Relaxed point defects in InAl3N4 (Cm)

Each is one defect in a periodic cell, named by the atoms that it adds and removes. Nearby atoms may have rearranged, and its site needn't be the most stable one. Unless it was free, the lattice is the bulk crystal's, which may come from another functional.

Ni in place of one Al atom (Al26In9N36Ni, charge -1, atomic moments summing to 1.8 μB), loosely relaxed in r2SCAN:
72
Lattice="0 -9.6074 0 9.1686 0 4.9333 -8.4927 -4.8037 4.9266" pbc="T T T"
In 0.004 -6.398 0.015
In 0.003 -3.207 0.014
N 1.876 -0.001 1.012
N -1.509 -9.608 1.471
N -1.531 -6.415 1.46
N -1.53 -3.192 1.461
Al -1.35 -11.209 2.482
Al 4.548 -9.607 2.485
Al -1.35 -8.005 2.481
Al 4.543 -6.402 2.486
Al -1.342 -4.804 2.46
Al 4.543 -3.203 2.485
Al 1.363 -6.398 2.837
Al 1.363 -3.212 2.837
Al -4.521 -11.211 2.869
Al 1.365 -9.609 2.865
Al -4.521 -8.005 2.868
Al -4.533 -4.805 2.862
N 0.399 -4.806 3.227
N -5.49 -12.802 3.433
N 0.387 -11.212 3.42
N -5.5 -9.608 3.418
N 6.273 -9.608 3.439
N 0.387 -8.007 3.42
N -5.49 -6.415 3.432
N 6.26 -6.398 3.44
N 6.26 -3.211 3.44
N -2.814 -11.208 3.616
N 3.075 -9.607 3.617
N -2.814 -8.005 3.615
N 3.068 -6.4 3.612
N -2.814 -4.802 3.603
N 3.068 -3.206 3.612
In -2.589 -9.606 4.929
In 3.279 -8.001 4.93
In -2.569 -6.395 4.934
In -8.483 -4.803 4.924
In 3.243 -4.803 4.949
In -2.569 -3.211 4.936
In 3.279 -1.605 4.929
Al -5.718 -12.814 5.382
Al 0.152 -11.212 5.403
Al -5.727 -9.608 5.38
Al 6.039 -9.609 5.394
Al 0.151 -8.004 5.402
Al -5.718 -6.401 5.382
Al 6.026 -6.404 5.39
Ni 0.187 -4.802 5.352
Al 6.027 -3.205 5.39
N -6.603 -11.219 5.913
N 5.143 -11.207 5.943
N -0.734 -9.609 5.943
N -6.604 -7.998 5.912
N 5.143 -8.011 5.943
N 5.141 -4.805 5.94
N -0.768 -12.733 5.989
N -0.769 -6.484 5.985
N -4.111 -12.81 6.403
N 1.781 -11.206 6.408
N -4.112 -9.606 6.396
N 1.78 -8.008 6.407
N -4.111 -6.402 6.402
N 1.849 -4.802 6.498
Al 1.934 -12.807 7.431
Al 1.935 -9.607 7.414
Al 1.933 -6.407 7.43
Al -1.237 -12.803 7.802
Al -1.243 -9.608 7.798
Al -1.237 -6.411 7.8
N 0.468 -12.799 8.567
N 0.468 -9.607 8.551
N 0.467 -6.413 8.566

Ni in place of one Al atom (Al26In9N36Ni, charge +1, atomic moments summing to 1.7 μB), loosely relaxed in r2SCAN:
72
Lattice="0 -9.6074 0 9.1686 0 4.9333 -8.4927 -4.8037 4.9266" pbc="T T T"
In -0.001 -6.398 0.005
In -0.001 -3.211 0.005
N 1.866 -6.405 1.013
N 1.866 -3.208 1.012
N -1.504 -9.611 1.484
N -1.51 -6.406 1.478
N -1.511 -3.208 1.479
Al -1.346 -11.22 2.487
Ni 4.547 -9.607 2.463
Al -1.347 -8.003 2.486
Al 4.549 -6.378 2.514
Al -1.347 -4.807 2.491
Al 4.551 -3.232 2.509
Al 1.311 -9.609 2.81
Al -4.529 -11.21 2.868
Al -4.528 -8.012 2.868
Al 1.362 -6.401 2.866
Al -4.525 -4.808 2.867
Al 1.363 -3.211 2.864
N -5.501 -12.812 3.423
N 0.393 -11.21 3.422
N -5.501 -9.612 3.422
N 6.325 -9.613 3.44
N 0.391 -8.011 3.421
N -5.501 -6.41 3.422
N 6.272 -6.404 3.431
N 0.384 -4.806 3.43
N 6.273 -3.213 3.43
N 3.074 -9.605 3.544
N -2.819 -11.219 3.626
N -2.819 -8.005 3.622
N 3.071 -6.4 3.623
N -2.82 -4.807 3.631
N 3.074 -3.207 3.619
In -2.595 -9.609 4.93
In 3.303 -8 4.918
In -2.6 -6.407 4.936
In 3.28 -4.802 4.948
In -2.602 -3.211 4.939
In 3.306 -1.609 4.913
Al -5.777 -12.815 5.375
Al 0.155 -11.207 5.383
Al -5.736 -9.61 5.385
Al 6.045 -9.61 5.414
Al 0.155 -8.014 5.383
Al -5.773 -6.406 5.375
Al 6.045 -6.405 5.399
Al 0.151 -4.808 5.392
Al 6.044 -3.21 5.397
N -0.74 -12.808 5.938
N -0.733 -9.612 5.939
N 5.151 -8.011 5.941
N -0.739 -6.415 5.937
N -6.654 -4.808 5.909
N 5.15 -4.808 5.947
N 5.151 -1.602 5.94
N -4.146 -12.791 6.423
N 1.788 -11.203 6.378
N -4.112 -9.611 6.397
N 1.785 -8.015 6.381
N -4.14 -6.429 6.416
N 1.767 -4.806 6.408
Al 1.943 -12.811 7.407
Al 1.945 -9.609 7.41
Al 1.941 -6.41 7.409
Al -1.234 -12.791 7.789
Al -1.232 -9.612 7.794
Al -1.234 -6.43 7.787
N 0.473 -12.792 8.535
N 0.476 -9.609 8.538
N 0.471 -6.425 8.536
In 0.647 -4.807 9.828

Ni in place of one Al atom (Al26In9N36Ni, charge +3), loosely relaxed in r2SCAN:
72
Lattice="0 -9.6074 0 9.1686 0 4.9333 -8.4927 -4.8037 4.9266" pbc="T T T"
N 1.805 -6.386 1.015
N 1.804 -3.224 1.015
N 1.924 -9.608 1.099
N -1.531 -6.386 1.476
N -1.533 -3.222 1.474
N -1.314 -9.607 1.585
Ni 3.915 -9.606 2.136
Al -1.388 -7.912 2.536
Al 4.517 -6.392 2.484
Al -1.361 -4.804 2.505
Al 4.516 -3.214 2.485
Al -1.39 -1.696 2.533
Al 0.766 -9.608 2.618
Al -4.563 -11.216 2.91
Al -4.558 -8.002 2.912
Al 1.343 -6.4 2.868
Al -4.548 -4.806 2.864
Al 1.343 -3.211 2.867
N -5.55 -12.815 3.403
N 0.349 -11.239 3.437
N -5.529 -9.609 3.436
N 4.992 -9.606 3.426
N 0.352 -7.98 3.439
N -5.547 -6.405 3.404
N 6.241 -6.408 3.43
N 0.378 -4.806 3.44
N 6.241 -3.202 3.43
N -2.849 -11.215 3.639
N 6.296 -9.611 3.625
N -2.843 -8.003 3.644
N 3.06 -6.456 3.63
N -2.84 -4.805 3.626
N 3.059 -3.155 3.63
In -2.632 -9.61 4.946
In 3.387 -8.024 4.916
In 9.133 -6.364 4.935
In 3.255 -4.804 4.924
In 9.132 -3.24 4.935
In 3.391 -1.577 4.905
In -2.641 -12.828 4.953
In -2.644 -6.387 4.956
Al -5.816 -12.731 5.319
Al -5.817 -6.485 5.321
Al 0.142 -11.197 5.376
Al -5.773 -9.608 5.396
Al 0.14 -8.02 5.378
Al 6.028 -6.384 5.41
Al 0.133 -4.806 5.388
Al 6.028 -3.226 5.409
Al 6.121 -9.608 5.673
N -0.759 -12.804 5.944
N -0.754 -9.61 5.927
N -0.76 -6.414 5.945
N 5.114 -4.805 5.939
N 5.188 -11.203 6.003
N 5.188 -8.012 6.003
N -4.235 -12.705 6.313
N 1.808 -11.179 6.32
N 1.803 -8.036 6.326
N -4.24 -6.508 6.317
N -4.154 -9.606 6.413
N 1.746 -4.805 6.387
Al 1.937 -9.608 7.399
Al 1.944 -6.411 7.361
Al 1.943 -3.196 7.356
Al -1.198 -12.678 7.759
Al -1.266 -9.608 7.772
Al -1.195 -6.538 7.763
N 0.477 -12.774 8.52
N 0.445 -9.606 8.5
N 0.479 -6.432 8.528
In 0.696 -4.796 9.75

Ni in place of one Al atom (Al26In9N36Ni, charge -3), loosely relaxed in r2SCAN:
72
Lattice="0 -9.6074 0 9.1686 0 4.9333 -8.4927 -4.8037 4.9266" pbc="T T T"
In -0.009 -3.202 0.047
In -0.008 -6.389 0.05
N 1.873 -6.411 1.018
N -1.518 -9.611 1.449
N -1.577 -6.422 1.448
N -1.578 -3.181 1.444
Al -1.36 -11.207 2.472
Al 4.552 -9.604 2.484
Al -1.358 -8.011 2.47
Al 4.556 -6.4 2.486
Al -1.431 -4.805 2.462
Al 4.547 -3.197 2.49
Al 1.372 -9.623 2.843
Al 1.352 -3.185 2.819
Al -4.505 -11.191 2.905
Al -4.509 -8.016 2.896
Al 1.308 -6.395 2.893
N 0.386 -4.746 3.032
N 0.383 -11.202 3.398
N -5.499 -9.604 3.432
N 0.378 -8.073 3.357
N 6.258 -6.383 3.441
N 6.252 -3.203 3.446
N -5.494 -12.68 3.519
N 6.261 -9.594 3.457
N -5.484 -6.513 3.501
N -3.013 -4.771 3.49
N -2.796 -11.185 3.628
N 3.075 -9.616 3.619
N -2.8 -8.017 3.624
N 3.067 -6.427 3.583
N 3.053 -3.188 3.599
Ni -0.045 -5.332 4.823
In -8.469 -14.397 4.916
In 3.274 -7.997 4.929
In -2.556 -6.321 4.863
In 3.021 -4.821 4.91
In -2.558 -3.266 4.889
In 3.27 -1.613 4.942
In -2.553 -9.599 4.955
Al -5.702 -12.783 5.409
Al 0.13 -11.214 5.403
Al -5.74 -9.61 5.398
Al 6.027 -9.602 5.395
Al 0.168 -7.937 5.366
Al -5.688 -6.414 5.384
Al 5.98 -6.378 5.378
Al 5.974 -3.226 5.384
N 5.067 -4.804 5.836
N -0.693 -9.573 5.944
N -6.601 -7.984 5.91
N -6.595 -4.807 5.922
N -0.828 -12.642 5.996
N 5.127 -11.198 5.957
N 5.13 -8.012 5.953
N -0.821 -6.55 6.065
N -4.095 -12.808 6.412
N 1.769 -11.197 6.414
N -4.109 -9.601 6.399
N 1.788 -8.009 6.416
N -4.087 -6.397 6.403
N 2.372 -4.789 6.843
Al 1.937 -9.601 7.423
Al 1.961 -12.752 7.492
Al 1.958 -6.442 7.484
Al 4.339 -4.789 7.66
Al -1.246 -12.784 7.772
Al -1.232 -9.594 7.793
Al -1.257 -6.403 7.827
N 0.452 -12.779 8.57
N 0.473 -9.6 8.567
N 0.459 -6.414 8.58

Ni in place of one Al atom (Al26In9N36Ni, charge -2, atomic moments summing to 1 μB), loosely relaxed in r2SCAN:
72
Lattice="0 -9.6074 0 9.1686 0 4.9333 -8.4927 -4.8037 4.9266" pbc="T T T"
In -0.01 -6.403 0.019
In -0.01 -3.203 0.017
N 1.868 -6.407 1.006
N 1.866 -3.203 1.006
N -1.553 -6.427 1.449
N -1.552 -3.18 1.45
N -1.508 -9.608 1.451
Al -1.353 -11.203 2.476
Al 4.549 -9.606 2.478
Al -1.353 -8.012 2.475
Al 4.545 -6.405 2.484
Al -1.425 -4.803 2.453
Al 4.544 -3.202 2.484
Al 1.367 -9.609 2.847
Al 1.327 -6.389 2.848
Al 1.325 -3.222 2.848
Al -4.507 -11.193 2.889
Al -4.505 -8.025 2.89
N 0.353 -4.806 3.183
N 0.384 -11.198 3.406
N -5.5 -9.609 3.429
N 6.272 -9.609 3.429
N 0.384 -8.021 3.406
N 6.26 -6.398 3.432
N 6.259 -3.214 3.432
N -5.486 -12.698 3.509
N -5.486 -6.521 3.508
N -2.986 -4.802 3.499
N -2.799 -11.191 3.618
N 3.073 -9.608 3.613
N -2.797 -8.024 3.618
N 3.049 -6.415 3.592
N 3.047 -3.193 3.591
In -2.565 -9.608 4.949
In 3.28 -7.998 4.924
In -2.6 -6.343 4.875
In 3.142 -4.804 4.902
In -2.601 -3.262 4.877
In 3.279 -1.611 4.924
Ni -0.195 -4.807 5.16
Al -5.714 -12.791 5.4
Al 0.146 -11.219 5.394
Al -5.739 -9.608 5.388
Al 6.036 -9.609 5.385
Al 0.147 -8 5.394
Al -5.714 -6.426 5.4
Al 6.001 -6.387 5.38
Al 6.001 -3.222 5.38
N 5.137 -11.206 5.944
N -0.702 -9.61 5.944
N 5.138 -8.013 5.945
N -6.615 -4.805 5.923
N 5.11 -4.806 5.852
N -0.811 -12.663 5.974
N -0.812 -6.558 5.973
N -4.106 -12.808 6.408
N 1.779 -11.2 6.403
N -4.114 -9.607 6.397
N 1.78 -8.015 6.403
N -4.104 -6.404 6.408
N 2.364 -4.804 6.797
Al 1.942 -9.608 7.417
Al 1.977 -12.765 7.474
Al 1.976 -6.45 7.474
Al 4.362 -4.805 7.676
Al -1.245 -12.794 7.774
Al -1.239 -9.609 7.786
Al -1.247 -6.425 7.773
N 0.461 -12.796 8.546
N 0.46 -6.418 8.544
N 0.47 -9.607 8.55
In 0.688 -4.803 9.834

Ni in place of one Al atom (Al26In9N36Ni, atomic moments summing to 2.6 μB), relaxed in r2SCAN:
72
Lattice="0 -9.6074 0 9.1686 0 4.9333 -8.4927 -4.8037 4.9266" pbc="T T T"
In 0.017 -9.607 0.012
N 1.871 -6.405 1.008
N 1.87 -3.206 1.008
N -1.507 -9.607 1.47
N -1.513 -6.403 1.463
N -1.514 -3.204 1.463
Al -1.353 -11.212 2.477
Al 4.553 -9.607 2.456
Al -1.353 -8.002 2.477
Al 4.548 -6.404 2.483
Al -1.347 -4.803 2.477
Al 4.548 -3.203 2.482
Al -4.528 -11.208 2.858
Ni 1.348 -9.608 2.875
Al -4.528 -8.009 2.858
Al 1.37 -6.4 2.861
Al -4.524 -4.805 2.863
Al 1.37 -3.209 2.861
N -5.501 -12.809 3.417
N -5.504 -9.609 3.42
N 6.267 -9.609 3.425
N 0.35 -7.952 3.445
N -5.501 -6.409 3.416
N 6.274 -6.406 3.427
N 0.384 -4.806 3.424
N 6.274 -3.205 3.427
N 0.351 -1.658 3.446
N -2.82 -11.206 3.608
N 3.095 -9.607 3.607
N -2.821 -8.007 3.608
N 3.078 -6.404 3.612
N -2.813 -4.803 3.61
N 3.078 -3.203 3.612
In -2.602 -9.607 4.922
In 3.278 -8.003 4.927
In -2.592 -6.407 4.918
In 3.285 -4.803 4.929
In -2.593 -3.199 4.918
In 3.276 -1.604 4.927
Al -5.721 -12.799 5.385
Al 0.15 -11.211 5.401
Al -5.732 -9.608 5.386
Al 6.042 -9.609 5.389
Al 0.151 -8.006 5.4
Al -5.722 -6.418 5.385
Al 6.037 -6.405 5.389
Al 0.153 -4.805 5.391
Al 6.036 -3.205 5.389
N 5.146 -11.208 5.936
N -0.739 -9.608 5.94
N 5.148 -8.011 5.936
N -0.738 -6.403 5.946
N -6.59 -4.805 5.89
N 5.148 -4.805 5.94
N -0.738 -3.207 5.945
N -4.103 -12.802 6.393
N 1.772 -11.207 6.404
N -4.112 -9.607 6.398
N 1.772 -8.007 6.403
N -4.103 -6.411 6.392
N 1.773 -4.803 6.4
Al 1.935 -12.812 7.414
Al 1.936 -9.607 7.415
Al 1.935 -6.403 7.414
Al -1.242 -12.813 7.798
Al -1.242 -9.608 7.795
Al -1.242 -6.404 7.798
N 0.468 -12.814 8.547
N 0.467 -9.606 8.543
N 0.467 -6.4 8.547
In 0.68 -11.208 9.856
In 0.68 -8.004 9.857

Ni in place of one Al atom (Al26In9N36Ni, charge +2, atomic moments summing to 0.9 μB), loosely relaxed in r2SCAN:
72
Lattice="0 -9.6074 0 9.1686 0 4.9333 -8.4927 -4.8037 4.9266" pbc="T T T"
In 0.005 -6.399 0.006
In 0.001 -3.209 0.007
N 1.879 -6.41 1.01
N 1.872 -3.205 1.011
N -1.511 -9.609 1.491
N -1.507 -6.407 1.476
N -1.51 -3.208 1.48
Al -1.343 -11.222 2.485
Ni 4.55 -9.603 2.474
Al -1.344 -7.999 2.486
Al 4.562 -6.378 2.522
Al -1.336 -4.809 2.485
Al 4.557 -3.232 2.528
Al 1.298 -9.617 2.799
Al -4.535 -11.211 2.871
Al -4.536 -8.01 2.87
Al 1.361 -6.408 2.86
Al -4.529 -4.809 2.862
Al 1.359 -3.212 2.862
N -5.5 -12.816 3.421
N 0.393 -11.212 3.421
N -5.499 -9.611 3.422
N 6.312 -9.605 3.439
N 0.397 -8.016 3.422
N -5.503 -6.408 3.423
N 6.275 -6.402 3.429
N 0.39 -4.81 3.428
N 6.274 -3.208 3.43
N 3.095 -9.617 3.524
N -2.82 -11.215 3.628
N -2.822 -7.998 3.628
N 3.076 -6.411 3.616
N -2.817 -4.807 3.624
N 3.073 -3.206 3.622
In -2.591 -9.607 4.937
In 3.306 -8 4.927
In -2.601 -6.398 4.939
In 3.282 -4.812 4.95
In -2.591 -3.211 4.931
In 3.303 -1.619 4.933
Al -5.788 -12.826 5.36
Al 0.157 -11.205 5.381
Al -5.736 -9.61 5.38
Al 6.04 -9.608 5.425
Al 0.156 -8.016 5.381
Al -5.792 -6.398 5.363
Al 6.045 -6.403 5.398
Al 0.153 -4.808 5.39
Al 6.045 -3.209 5.4
N -0.739 -12.806 5.935
N 5.15 -11.208 5.944
N -0.73 -9.611 5.939
N 5.149 -8.008 5.945
N -0.742 -6.415 5.935
N -6.666 -4.807 5.904
N 5.15 -4.806 5.945
N -4.138 -12.826 6.419
N 1.786 -11.203 6.382
N -4.113 -9.606 6.398
N 1.786 -8.019 6.379
N -4.153 -6.386 6.428
N 1.767 -4.808 6.406
Al 1.942 -12.815 7.409
Al 1.946 -9.611 7.416
Al 1.941 -6.411 7.407
Al -1.232 -12.782 7.782
Al -1.231 -9.609 7.792
Al -1.233 -6.436 7.781
N 0.469 -12.791 8.534
N 0.476 -9.606 8.542
N 0.467 -6.422 8.535
In 0.634 -4.805 9.83

One interstitial Cu atom (Al27CuIn9N36, charge +1), loosely relaxed in r2SCAN:
73
Lattice="0 -9.6074 0 9.1686 0 4.9333 -8.4927 -4.8037 4.9266" pbc="T T T"
In 0.033 -9.604 0.046
In 0.008 -6.416 0.043
N 1.881 -6.427 1.041
N -1.644 -6.296 1.337
N -1.614 -9.613 1.444
N -1.495 -3.206 1.456
Al -2.307 -7.867 1.983
Al -1.35 -4.807 2.462
Al 4.559 -3.209 2.467
Al -1.367 -1.65 2.476
Al 1.37 -3.228 2.839
Al -4.515 -11.224 2.879
Al 1.627 -9.689 2.905
Cu -0.544 -8.852 2.87
Al -4.752 -8.013 2.918
Al 1.463 -6.409 2.906
Al -4.523 -4.799 2.865
N -5.496 -12.815 3.431
N 0.423 -11.212 3.412
N -5.538 -9.666 3.444
N -5.541 -6.362 3.437
N 0.394 -4.837 3.405
N 6.288 -3.207 3.425
N -2.804 -11.216 3.624
N -3.034 -7.992 3.631
N 3.188 -6.371 3.635
N -2.804 -4.815 3.602
N 3.073 -3.2 3.58
N 3.283 -9.666 3.685
N 0.864 -8.035 3.693
In -2.575 -9.585 4.901
In -8.467 -8.021 4.911
In 3.243 -7.999 4.912
In -2.55 -6.423 4.904
In 3.246 -4.767 4.933
In -2.59 -3.218 4.926
In 3.292 -1.673 4.972
Al 5.951 -6.249 5.205
Al 5.963 -9.689 5.266
Al -5.711 -12.822 5.392
Al 0.167 -11.217 5.384
Al -5.722 -9.63 5.402
Al -5.696 -6.419 5.388
Al 0.159 -4.815 5.382
Al 6.051 -3.199 5.385
Al 0.261 -8.012 5.49
N -0.705 -9.597 5.931
N -6.604 -8.02 5.921
N 5.221 -7.98 5.945
N -0.699 -6.431 5.944
N 5.102 -4.75 5.928
N -0.72 -3.211 5.925
N -6.57 -4.826 5.959
N 5.154 -1.622 5.953
N -4.097 -12.823 6.395
N 1.768 -11.224 6.409
N -4.088 -9.609 6.372
N -4.069 -6.415 6.379
N 1.758 -4.8 6.41
N 1.876 -8.01 6.52
Al 1.937 -12.816 7.434
Al -3.913 -11.205 7.363
Al 1.934 -9.656 7.45
Al -3.864 -4.824 7.376
Al 1.93 -6.367 7.453
Al -1.201 -12.81 7.78
Al -1.221 -9.603 7.773
Al -1.215 -6.417 7.791
N -2.202 -11.2 8.273
N -2.168 -4.81 8.314
N 0.483 -12.817 8.58
N 0.463 -9.633 8.559
N 0.467 -6.389 8.581

One interstitial Cu atom (Al27CuIn9N36, charge +3), loosely relaxed in r2SCAN:
73
Lattice="0 -9.6074 0 9.1686 0 4.9333 -8.4927 -4.8037 4.9266" pbc="T T T"
N 1.875 -3.195 1.028
N 1.912 -9.515 1.052
N 1.913 -6.485 1.062
N -1.523 -3.191 1.449
N -1.476 -9.593 1.479
N -1.476 -6.395 1.482
Cu 2.612 -7.996 2.377
Al -1.378 -11.215 2.456
Al -1.381 -7.994 2.491
Al -1.378 -4.773 2.459
Al 4.584 -3.191 2.479
Al -4.511 -11.168 2.81
Al -4.507 -4.824 2.809
Al 1.166 -9.695 2.924
Al -4.518 -7.996 2.903
Al 1.17 -6.298 2.932
Al 1.349 -3.193 2.865
N -5.48 -3.192 3.268
N 0.335 -11.253 3.446
N -5.501 -9.613 3.442
N 6.303 -9.589 3.435
N -5.499 -6.382 3.44
N 6.302 -6.404 3.437
N 0.335 -4.74 3.448
N 6.296 -3.194 3.421
N 3.048 -9.508 3.537
N 0.339 -7.997 3.464
N 3.043 -6.474 3.545
N -2.83 -11.189 3.594
N -2.82 -7.996 3.636
N -2.827 -4.803 3.596
N 3.08 -3.191 3.597
In -8.484 -14.377 4.922
In -8.483 -11.222 4.924
In -2.578 -9.601 4.922
In -8.479 -7.995 4.932
In -2.579 -6.389 4.924
In 3.29 -4.792 4.913
In -2.518 -3.191 4.863
In 3.292 -1.589 4.911
Al -5.642 -12.806 5.089
In 3.32 -7.993 5.067
Al 0.144 -11.201 5.419
Al -5.691 -9.587 5.406
Al 6.074 -9.588 5.387
Al 0.139 -7.996 5.439
Al -5.694 -6.408 5.402
Al 6.073 -6.4 5.389
Al 0.144 -4.791 5.42
Al 6.048 -3.193 5.356
N 5.156 -11.173 5.894
N 5.154 -4.816 5.893
N -0.721 -12.8 5.957
N -0.73 -9.606 5.957
N 5.189 -7.996 5.973
N -0.73 -6.388 5.958
N -4.056 -12.798 6.328
N 1.791 -11.175 6.364
N -4.089 -9.593 6.409
N 1.766 -7.995 6.436
N -4.091 -6.398 6.408
N 1.788 -4.812 6.368
Al 1.935 -3.19 7.341
Al -3.839 -11.166 7.38
Al 1.95 -9.604 7.43
Al 1.949 -6.385 7.433
Al -3.835 -4.823 7.376
Al -1.216 -12.799 7.795
Al -1.219 -9.599 7.807
Al -1.22 -6.396 7.807
N 0.507 -12.797 8.519
N 0.495 -9.613 8.568
N 0.493 -6.38 8.57

One interstitial Cu atom (Al27CuIn9N36, charge -1), loosely relaxed in r2SCAN:
73
Lattice="0 -9.6074 0 9.1686 0 4.9333 -8.4927 -4.8037 4.9266" pbc="T T T"
N -1.662 -9.689 1.439
N -1.662 -6.322 1.436
N -1.512 -3.202 1.457
Cu 0.863 -8.009 1.565
Al -1.362 -8.005 2.321
Al -1.382 -11.213 2.45
Al 4.53 -6.38 2.438
Al -1.384 -4.8 2.45
Al 4.577 -3.202 2.464
Al -4.523 -11.203 2.836
Al -4.51 -8.007 2.814
Al -4.522 -4.811 2.836
Al 1.364 -3.204 2.829
Al 1.423 -9.741 2.927
Al 1.423 -6.275 2.924
N -5.484 -9.603 3.395
N 6.241 -9.62 3.39
N -5.483 -6.412 3.396
N 6.239 -6.397 3.389
N 0.368 -4.775 3.418
N -5.499 -3.204 3.375
N 6.291 -3.204 3.429
N 0.367 -1.636 3.418
N -2.789 -8.005 3.542
N -2.83 -11.205 3.601
N 3.118 -9.636 3.631
N 0.474 -8.014 3.551
N 3.116 -6.375 3.633
N -2.831 -4.8 3.605
N 3.074 -3.2 3.563
In -2.563 -9.581 4.876
In 9.091 -9.533 4.904
In 3.222 -8.006 4.917
In 9.095 -6.47 4.906
In -2.563 -6.428 4.876
In 3.282 -4.765 4.925
In -2.603 -3.197 4.887
In 3.28 -1.636 4.926
Al -5.625 -12.81 5.308
Al 5.967 -9.625 5.346
Al 5.968 -6.389 5.344
Al 0.14 -11.216 5.391
Al -5.687 -9.582 5.36
Al 0.175 -8.008 5.435
Al -5.689 -6.431 5.361
Al 0.143 -4.8 5.39
Al 6.042 -3.204 5.381
N -0.73 -9.612 5.944
N -6.61 -8.008 5.908
N 5.104 -8.007 5.89
N -0.729 -6.404 5.944
N 5.122 -4.78 5.92
N -0.765 -3.205 5.878
N 5.121 -1.63 5.92
N -6.47 -11.148 5.951
N -6.472 -4.867 5.956
N -4.073 -12.81 6.391
N 1.767 -11.2 6.381
N -4.064 -9.574 6.362
N -4.063 -6.435 6.361
N 1.77 -4.81 6.381
N 1.775 -8.004 6.455
Al 1.91 -12.809 7.382
Al 1.939 -9.617 7.427
Al 1.939 -6.393 7.428
Al -3.961 -4.828 7.364
Al -1.305 -12.811 7.725
Al -1.241 -9.62 7.793
Al -1.24 -6.395 7.792
N 0.389 -12.803 8.368
N 0.468 -9.623 8.555
N 0.469 -6.383 8.557
In 0.684 -8.005 9.847

One interstitial Cu atom (Al27CuIn9N36, atomic moments summing to 0.7 μB), loosely relaxed in r2SCAN:
73
Lattice="0 -9.6074 0 9.1686 0 4.9333 -8.4927 -4.8037 4.9266" pbc="T T T"
N -1.589 -9.653 1.447
N -1.588 -6.357 1.445
N -1.508 -3.201 1.453
Cu 0.868 -8.008 1.558
Al -1.401 -8.005 2.394
Al -1.368 -11.215 2.46
Al 4.542 -6.392 2.453
Al -1.369 -4.795 2.46
Al 4.551 -3.202 2.464
Al 4.543 -0.013 2.454
Al -4.518 -11.203 2.834
Al -4.523 -8.007 2.827
Al -4.517 -4.812 2.835
Al 1.361 -3.203 2.841
Al 1.411 -9.739 2.934
Al 1.412 -6.277 2.932
N -5.496 -9.605 3.392
N 6.26 -9.614 3.399
N -5.496 -6.41 3.393
N 6.259 -6.402 3.399
N 0.371 -4.777 3.421
N -5.493 -3.204 3.376
N 6.273 -3.204 3.415
N 0.37 -1.633 3.422
N 0.402 -8.011 3.5
N -2.823 -11.205 3.6
N 3.108 -9.63 3.622
N -2.819 -8.004 3.578
N 3.107 -6.38 3.624
N -2.823 -4.8 3.603
N 3.068 -3.2 3.581
In -2.586 -9.595 4.898
In 3.261 -8.006 4.912
In -2.586 -6.412 4.897
In 3.295 -4.773 4.929
In -2.586 -3.197 4.895
In 3.294 -1.627 4.93
Al -5.625 -12.811 5.297
Al 0.145 -11.215 5.392
Al -5.703 -9.583 5.353
Al 6 -9.621 5.355
Al 0.159 -8.008 5.419
Al -5.704 -6.431 5.354
Al 6 -6.395 5.354
Al 0.145 -4.8 5.391
Al 6.045 -3.204 5.376
N -6.548 -11.162 5.925
N -0.737 -9.613 5.933
N -6.618 -8.008 5.915
N 5.133 -8.008 5.906
N -0.736 -6.404 5.933
N -6.551 -4.854 5.928
N 5.144 -4.792 5.923
N -0.748 -3.205 5.903
N 5.143 -1.618 5.922
N -4.085 -12.81 6.384
N 1.771 -11.202 6.38
N -4.094 -9.594 6.373
N 1.78 -8.005 6.41
N -4.093 -6.416 6.372
N 1.772 -4.809 6.38
Al 1.928 -12.81 7.378
Al 1.939 -9.61 7.402
Al 1.939 -6.401 7.403
Al -1.28 -12.81 7.742
Al -1.25 -9.608 7.781
Al -1.249 -6.408 7.78
N 0.428 -12.806 8.43
N 0.464 -9.598 8.524
N 0.464 -6.409 8.524
In 0.612 -14.394 9.798
In 0.615 -11.219 9.798
In 0.683 -8.004 9.846
